Relaxed surfaces of SiMgAg2Te4 (I-42m)

Miller indices refer to the conventional cell with roughly a = 6.3 Å, c = 12.8 Å. A slab's termination, or an adsorbate's site, needn't be the most stable one. Unless it was free, the lattice is the bulk crystal's, which may come from another functional.

A (001) slab (4 Ag, 2 Mg, 2 Si and 8 Te atoms), relaxed in r2SCAN:
16
Lattice="6.293 0 0 0 6.293 0 0 0 27.0503" pbc="T T F"
Ag 0 3.146 8.499
Te 4.643 1.159 8.803
Te 1.65 5.134 8.803
Mg 3.146 3.146 10.302
Si 0 0 10.376
Te 1.37 1.528 11.881
Te 4.923 4.765 11.881
Ag 3.146 0 13.322
Ag 0 3.146 13.728
Te 4.516 1.619 15.17
Te 1.777 4.674 15.17
Mg 0 0 16.749
Si 3.146 3.146 16.674
Te 1.497 1.988 18.247
Te 4.796 4.305 18.247
Ag 3.146 0 18.551

A (001) slab (4 Ag, 2 Mg, 2 Si and 8 Te atoms), relaxed in r2SCAN with the first 8 atoms held:
16
Lattice="6.293 0 0 0 6.293 0 0 0 25.4006" pbc="T T F"
Mg 0 0 10.363
Si 3.146 3.146 10.363
Te 1.704 1.704 11.875
Te 4.589 4.589 11.875
Ag 3.146 0 13.525
Ag 0 3.146 13.525
Te 4.851 1.442 15.175
Te 1.442 4.851 15.175
Ag 3.146 0 7.415
Ag 0 3.146 7.415
Te 4.649 1.644 8.748
Te 1.644 4.649 8.748
Si 0 0 16.744
Mg 3.146 3.146 16.79
Te 1.411 1.411 18.236
Te 4.882 4.882 18.236

A (101) slab (12 Ag, 6 Mg, 6 Si and 24 Te atoms), relaxed in r2SCAN with the first 26 atoms held:
48
Lattice="7.7336 0 0 -2.6129 11.4971 0 0 0 31.3029" pbc="T T F"
Ag 1.306 2.863 11.426
Ag 3.867 8.611 11.426
Te 0.064 5.282 11.982
Te 2.624 11.03 11.982
Mg 5.173 4.585 12.834
Mg 0 10.333 12.834
Te 1.375 1.253 13.686
Te 3.936 7.002 13.686
Ag 6.48 0.558 14.243
Ag 1.306 6.307 14.243
Te 5.024 2.786 15.034
Te -0.149 8.534 15.034
Si 2.613 2.281 15.651
Si 5.173 8.029 15.651
Te 1.375 4.411 16.269
Te 3.936 10.159 16.269
Ag 6.48 4.003 17.06
Ag 1.306 9.752 17.06
Te 2.677 0.673 17.617
Te 5.237 6.422 17.617
Mg 2.613 5.725 18.469
Mg -2.56 11.474 18.469
Te 6.549 2.393 19.321
Te 1.375 8.142 19.321
Ag 3.919 1.699 19.877
Ag -1.254 7.447 19.877
Te -0.84 6.083 7.784
Te 4.121 0.374 7.966
Ag 4.73 5.267 9.066
Te -0.142 1.874 9.245
Ag -0.935 11.388 9.211
Te 2.59 7.197 9.324
Mg 1.541 9.695 9.58
Si 0.145 6.735 9.902
Si 5.31 1.27 9.998
Te -1.103 8.995 10.637
Te 3.941 3.298 10.71
Te 5.084 9.73 20.637
Te 2.353 4 20.664
Si 2.641 9.428 21.303
Si -0.096 3.301 21.418
Mg 1.108 6.56 21.696
Te 6.42 5.463 22.038
Ag 1.418 0.027 22.137
Te 1.507 11.494 22.06
Ag 3.73 5.761 22.26
Te 0.077 1.992 23.428
Te 2.682 8.004 23.395

A (102) slab (10 Ag, 5 Mg, 5 Si and 20 Te atoms), relaxed in r2SCAN:
40
Lattice="6.293 0 0 0 17.8447 0 0 0 23.6044" pbc="T T F"
Te 1.582 4.462 6.659
Te 1.77 13.162 7.066
Te 1.599 9.127 7.342
Te 1.3 17.842 7.442
Mg 2.713 2.402 7.963
Ag 2.588 6.588 7.95
Ag 2.674 15.549 8.048
Si 2.733 11.17 8.086
Ag 0.596 4.56 9.186
Ag 0.385 13.529 9.441
Te 4.723 11.317 9.524
Si 6.288 0.036 9.574
Te 5.059 2.254 9.573
Te 4.931 15.719 9.578
Te 4.711 6.526 9.702
Mg 6.266 8.837 9.668
Te 1.536 0.106 11.636
Ag 3.268 2.328 11.664
Te 1.77 4.657 11.735
Si 3.3 6.703 11.802
Mg 3.182 15.626 11.802
Te 1.77 8.749 11.869
Ag 3.268 11.078 11.941
Te 1.536 13.301 11.969
Mg 6.266 4.569 13.936
Te 4.711 6.88 13.902
Te 5.059 11.152 14.031
Si 6.288 13.371 14.03
Te 4.931 15.532 14.027
Te 4.723 2.089 14.081
Ag 0.385 17.722 14.164
Ag 0.596 8.847 14.419
Si 2.733 2.236 15.519
Mg 2.713 11.005 15.642
Ag 2.674 15.702 15.557
Ag 2.588 6.818 15.654
Te 1.3 13.409 16.163
Te 1.599 4.279 16.262
Te 1.77 0.244 16.539
Te 1.582 8.944 16.945
